Relaxed surfaces of AsBO4 (C2221)

Miller indices refer to the conventional cell with roughly a = 6.4 Å, b = 6.4 Å, c = 6.4 Å. A slab's termination, or an adsorbate's site, needn't be the most stable one. Unless it was free, the lattice is the bulk crystal's, which may come from another functional.

A (110) slab with H2O added as an adsorbate (8 As, 8 B, 2 H and 33 O atoms), relaxed in r2SCAN with the first 12 atoms held:
51
Lattice="4.557 6.3963 0 -4.557 6.3963 0 0 0 21.7576" pbc="T T F"
O 1.276 9.779 5.449
O 1.275 3.384 5.456
O -0.76 5.161 6.096
O -0.759 11.557 6.087
O -2.866 6.186 6.178
O 1.692 6.185 6.19
B -1.508 6.276 6.304
B 3.051 6.275 6.306
As 0.881 11.041 6.343
As 0.88 4.645 6.351
O -0.972 7.518 6.611
O 3.59 7.515 6.615
O 0.95 4.478 8.067
O 0.946 10.861 8.062
As -0.82 1.683 8.214
As -0.831 8.081 8.204
O 0.816 2.028 8.343
O 0.807 8.409 8.372
O -1.657 9.522 8.442
O -1.665 3.112 8.461
B 1.449 3.299 8.728
B 1.441 9.686 8.735
O -1.299 6.705 9.047
O 3.323 6.727 9.12
O 1.283 3.473 10.175
O 1.268 9.875 10.192
B -1.447 6.484 10.496
B 3.121 6.495 10.572
O -0.804 5.207 10.818
O -2.895 6.294 10.795
O 1.671 6.296 10.799
O -0.806 11.603 10.903
As 0.828 4.852 11.017
As 0.829 11.257 11.042
O -0.965 7.654 11.185
O 3.618 7.64 11.312
O 0.884 4.356 12.617
O 0.97 10.702 12.645
As -0.959 7.877 12.892
As -0.876 1.445 13.026
B 1.468 9.451 12.975
O -1.725 9.411 13.07
O -1.741 2.96 13.192
O 0.704 8.346 13.155
B 1.447 3.227 13.297
O 0.7 2.023 13.379
O -1.316 6.621 13.825
O 3.245 6.577 13.925
H 2.129 4.678 14.729
O 1.473 3.958 14.825
H 0.626 4.42 14.94

A (110) slab (8 As, 8 B and 32 O atoms), relaxed in r2SCAN with the first 12 atoms held:
48
Lattice="4.557 6.3963 0 -4.557 6.3963 0 0 0 21.7576" pbc="T T F"
O 1.276 9.779 5.449
O 1.275 3.384 5.456
O -0.76 5.161 6.096
O -0.759 11.557 6.087
O -2.866 6.186 6.178
O 1.692 6.185 6.19
B -1.508 6.276 6.304
B 3.051 6.275 6.306
As 0.881 11.041 6.343
As 0.88 4.645 6.351
O -0.972 7.518 6.611
O 3.59 7.515 6.615
O 0.941 4.467 8.069
O 0.944 10.865 8.062
As -0.835 1.677 8.214
As -0.835 8.074 8.211
O 0.799 2.019 8.381
O 0.799 8.417 8.375
O -1.672 3.11 8.464
O -1.672 9.506 8.466
B 1.435 3.294 8.744
B 1.435 9.692 8.739
O -1.275 6.688 9.058
O 3.279 6.689 9.062
O 1.267 3.491 10.197
O 1.264 9.889 10.192
B -1.446 6.493 10.512
B 3.11 6.494 10.515
O -2.897 6.308 10.786
O 1.66 6.308 10.791
O -0.81 5.217 10.877
O -0.81 11.615 10.88
As 0.824 4.875 11.044
As 0.824 11.273 11.041
O -0.954 7.667 11.186
O 3.601 7.668 11.19
O 0.96 4.318 12.643
O 0.965 10.717 12.64
As -0.888 1.448 12.908
B 1.499 3.077 12.948
As -0.888 7.844 12.904
B 1.501 9.475 12.947
O -1.698 2.989 13.075
O -1.699 9.385 13.071
O 0.753 1.961 13.158
O 0.753 8.359 13.154
O -1.279 6.583 13.801
O 3.276 6.582 13.804
